Relaxed structures: Pca21 CoAsS(010) on P42/nmc ZrO2(001)

2 cells of CoAsS(010) on 5 of ZrO2(001), with [10-1] along [120]; the film is strained by +2.6% and +2.5% in the plane and −0.8% along its normal. The learned potential PET-MAD placed the film on the substrate, for up to three pairs of terminations. DFT then relaxed up to 6 Å on each side of the interface, with the rest of the substrate held and the rest of the film rigid, and the same atoms of each slab alone.

The interface (32 As, 32 Co, 70 O, 32 S and 35 Zr atoms), relaxed in r2SCAN+rVV10:
201
Lattice="3.5958 7.1917 0 -7.1917 3.5958 0 0 0 53.76" pbc="T T F"
O -5.412 3.603 7.088
O -1.817 3.603 7.088
O 1.779 3.603 7.088
O -1.817 7.199 7.088
O 1.779 7.199 7.088
Zr -1.815 1.804 8.036
Zr -5.41 5.4 8.036
Zr -1.815 5.4 8.036
Zr 1.781 5.4 8.036
Zr -1.815 8.995 8.036
O -3.612 1.808 8.973
O -0.016 1.808 8.973
O -3.612 5.404 8.973
O -0.016 5.404 8.973
O -3.612 9 8.973
O -5.41 3.605 9.705
O -1.815 3.605 9.705
O 1.781 3.605 9.705
O -1.815 7.201 9.705
O 1.781 7.201 9.705
Zr -3.615 3.597 10.676
Zr -0.019 3.597 10.676
Zr -3.615 7.193 10.676
Zr -0.019 7.193 10.676
Zr 3.577 7.193 10.676
O -0.006 1.799 11.681
O -3.602 5.395 11.681
O -0.006 5.395 11.681
O -3.602 8.991 11.681
O -0.006 8.991 11.681
O -5.395 3.596 12.286
O -1.799 3.596 12.286
O 1.796 3.596 12.286
O -1.8 7.192 12.286
O 1.796 7.192 12.286
Zr -1.798 1.798 13.295
Zr -5.394 5.394 13.295
Zr -1.798 5.394 13.295
Zr 1.798 5.394 13.295
Zr -1.798 8.99 13.295
O -3.596 1.798 14.336
O 0 1.798 14.336
O -3.596 5.394 14.336
O 0 5.394 14.336
O -3.596 8.99 14.336
O -5.394 3.596 14.855
O -1.798 3.596 14.855
O 1.798 3.596 14.855
O -1.798 7.192 14.855
O 1.798 7.192 14.855
Zr 0 0 15.896
Zr -3.596 3.596 15.896
Zr 0 3.596 15.896
Zr -3.596 7.192 15.896
Zr 0 7.192 15.896
O -3.596 1.798 16.937
O 0 1.798 16.937
O -3.596 5.394 16.937
O 0 5.394 16.937
O -3.596 8.99 16.937
O -5.394 3.596 17.455
O -1.798 3.596 17.455
O 1.798 3.596 17.455
O -1.798 7.192 17.455
O 1.798 7.192 17.455
Zr -1.798 1.798 18.496
Zr -5.394 5.394 18.496
Zr -1.798 5.394 18.496
Zr 1.798 5.394 18.496
Zr -1.798 8.99 18.496
O -0.011 1.842 19.502
O -3.594 5.567 19.463
O -3.593 9.006 19.471
O -3.584 1.81 19.598
O 0.001 5.388 19.569
O -5.366 3.632 20.049
O 1.801 7.202 19.971
O 1.769 3.662 20.14
O -1.762 7.218 20.104
O -1.858 3.659 20.19
Zr 3.581 7.194 21.024
Zr -0.008 3.703 21.138
Zr -3.554 7.16 21.06
Zr 0.074 7.166 21.084
Zr -3.655 3.387 21.242
O -3.439 8.997 21.931
O -0.118 1.84 22.037
O -3.783 5.347 22.063
O -0.317 5.471 22.237
O -0.142 8.795 22.273
O 1.814 7.035 22.495
O -5.383 3.539 22.663
O 1.521 3.759 22.841
O -2.202 7.141 22.9
O -2.12 3.447 22.97
Zr -5.499 5.428 23.499
Zr -1.63 1.531 23.731
Zr -2.28 8.993 23.665
Zr -2.239 5.322 23.764
Zr 1.202 5.579 23.962
O 0.183 1.06 24.433
O -3.99 9.226 24.496
O -3.995 5.491 24.819
O -0.675 5.114 24.891
O 0.907 7.432 24.87
S -4.079 2.628 26.136
S -2.573 7.59 26.222
S -0.984 2.348 26.323
S 1.445 4.36 26.326
Co -0.753 4.468 26.842
Co -4.346 6.262 26.751
Co 0.944 8.088 26.803
Co -2.627 9.791 26.835
As -3.09 4.407 27.396
As -6.296 4.928 27.362
As 2.303 6.209 27.455
As -0.843 6.732 27.452
As -2.213 1.713 28.905
As 0.015 4.032 28.946
As -3.997 7.096 28.904
As -1.764 9.425 28.927
Co 0.079 1.742 29.588
Co -3.53 3.583 29.584
Co 1.862 5.378 29.616
Co -1.717 7.137 29.608
S -1.691 4.889 30.218
S -4.855 5.402 30.192
S 0.542 7.201 30.22
S -3.479 10.281 30.203
S -0.777 2.189 31.664
S -3.948 2.708 31.667
S 1.446 4.506 31.667
S -2.575 7.583 31.664
Co -0.814 4.439 32.264
Co -4.431 6.281 32.264
Co 0.963 8.079 32.264
Co -2.612 9.832 32.264
As -3.1 4.418 32.968
As -6.267 4.925 32.968
As 2.294 6.216 32.968
As -0.873 6.723 32.968
As -2.202 1.722 34.419
As 0.027 4.026 34.42
As -4 7.116 34.419
As -1.771 9.42 34.42
Co 0.086 1.742 35.123
Co -3.533 3.584 35.122
Co 1.861 5.382 35.122
Co -1.711 7.136 35.123
S -1.678 4.887 35.721
S -4.845 5.404 35.721
S 0.549 7.202 35.721
S -3.476 10.28 35.721
S -0.777 2.189 37.17
S -3.948 2.708 37.172
S 1.446 4.506 37.172
S -2.575 7.583 37.17
Co -0.814 4.439 37.769
Co -4.431 6.281 37.77
Co 0.963 8.079 37.77
Co -2.612 9.832 37.769
As -3.1 4.418 38.474
As -6.267 4.925 38.473
As 2.294 6.216 38.474
As -0.873 6.723 38.473
As -2.202 1.722 39.925
As 0.027 4.026 39.925
As -4 7.116 39.925
As -1.771 9.42 39.925
Co 0.086 1.742 40.628
Co -3.533 3.584 40.627
Co 1.861 5.382 40.627
Co -1.711 7.136 40.628
S -1.678 4.887 41.226
S -4.845 5.404 41.226
S 0.549 7.202 41.226
S -3.476 10.28 41.226
S -0.796 2.198 42.678
S -3.96 2.692 42.679
S 1.434 4.49 42.679
S -2.594 7.592 42.678
Co -0.804 4.424 43.261
Co -4.425 6.302 43.261
Co 0.969 8.1 43.261
Co -2.602 9.818 43.261
As -3.087 4.436 43.925
As -6.245 4.923 43.925
As 2.307 6.234 43.925
As -0.852 6.72 43.925
As -2.202 1.737 45.516
As 0.033 4.019 45.513
As -4 7.131 45.516
As -1.765 9.412 45.513
Co 0.132 1.667 45.996
Co -3.534 3.677 45.998
Co 1.859 5.475 45.998
Co -1.666 7.061 45.996
S -1.804 4.923 46.626
S -4.928 5.302 46.625
S 0.465 7.1 46.625
S -3.602 10.317 46.626

The strained slab of Pca21 CoAsS(010) alone (32 As, 32 Co and 32 S atoms), relaxed in r2SCAN+rVV10:
96
Lattice="3.5958 7.1917 0 -7.1917 3.5958 0 0 0 33.6" pbc="T T F"
S -0.935 2.197 6.594
S -4.06 2.582 6.594
S 1.333 4.38 6.595
S -2.733 7.591 6.594
Co -0.784 4.349 7.235
Co -4.446 6.345 7.235
Co 0.948 8.143 7.235
Co -2.582 9.743 7.235
As -3.121 4.404 7.722
As -6.283 4.899 7.722
As 2.273 6.202 7.722
As -0.889 6.697 7.722
As -2.165 1.727 9.295
As 0.068 4.019 9.294
As -3.963 7.121 9.295
As -1.73 9.412 9.294
Co 0.112 1.722 9.952
Co -3.507 3.591 9.953
Co 1.886 5.389 9.953
Co -1.686 7.116 9.952
S -1.658 4.881 10.56
S -4.827 5.396 10.56
S 0.567 7.194 10.56
S -3.455 10.275 10.56
S -0.751 2.184 12.021
S -3.922 2.703 12.024
S 1.472 4.501 12.024
S -2.549 7.578 12.021
Co -0.787 4.434 12.621
Co -4.405 6.276 12.621
Co 0.989 8.074 12.621
Co -2.585 9.827 12.621
As -3.074 4.413 13.325
As -6.24 4.92 13.325
As 2.32 6.211 13.325
As -0.847 6.718 13.325
As -2.176 1.717 14.776
As 0.053 4.021 14.777
As -3.974 7.111 14.776
As -1.744 9.415 14.777
Co 0.113 1.737 15.48
Co -3.507 3.579 15.479
Co 1.887 5.377 15.479
Co -1.685 7.131 15.48
S -1.652 4.882 16.078
S -4.818 5.399 16.078
S 0.575 7.197 16.078
S -3.45 10.275 16.078
S -0.751 2.184 17.527
S -3.922 2.703 17.529
S 1.472 4.501 17.529
S -2.549 7.578 17.527
Co -0.787 4.434 18.126
Co -4.405 6.276 18.127
Co 0.989 8.074 18.127
Co -2.585 9.827 18.126
As -3.074 4.413 18.831
As -6.24 4.92 18.83
As 2.32 6.211 18.831
As -0.847 6.718 18.83
As -2.176 1.717 20.282
As 0.053 4.021 20.282
As -3.974 7.111 20.282
As -1.744 9.415 20.282
Co 0.113 1.737 20.985
Co -3.507 3.579 20.984
Co 1.887 5.377 20.984
Co -1.685 7.131 20.985
S -1.652 4.882 21.583
S -4.818 5.399 21.583
S 0.575 7.197 21.583
S -3.45 10.275 21.583
S -0.77 2.193 23.035
S -3.933 2.687 23.036
S 1.46 4.485 23.036
S -2.568 7.587 23.035
Co -0.778 4.419 23.617
Co -4.399 6.297 23.617
Co 0.995 8.095 23.617
Co -2.576 9.813 23.617
As -3.061 4.431 24.282
As -6.219 4.917 24.282
As 2.333 6.229 24.282
As -0.825 6.715 24.282
As -2.176 1.732 25.873
As 0.06 4.013 25.87
As -3.974 7.125 25.873
As -1.738 9.407 25.87
Co 0.158 1.662 26.353
Co -3.508 3.672 26.355
Co 1.886 5.47 26.355
Co -1.64 7.056 26.353
S -1.778 4.918 26.983
S -4.902 5.297 26.982
S 0.492 7.095 26.982
S -3.576 10.312 26.983
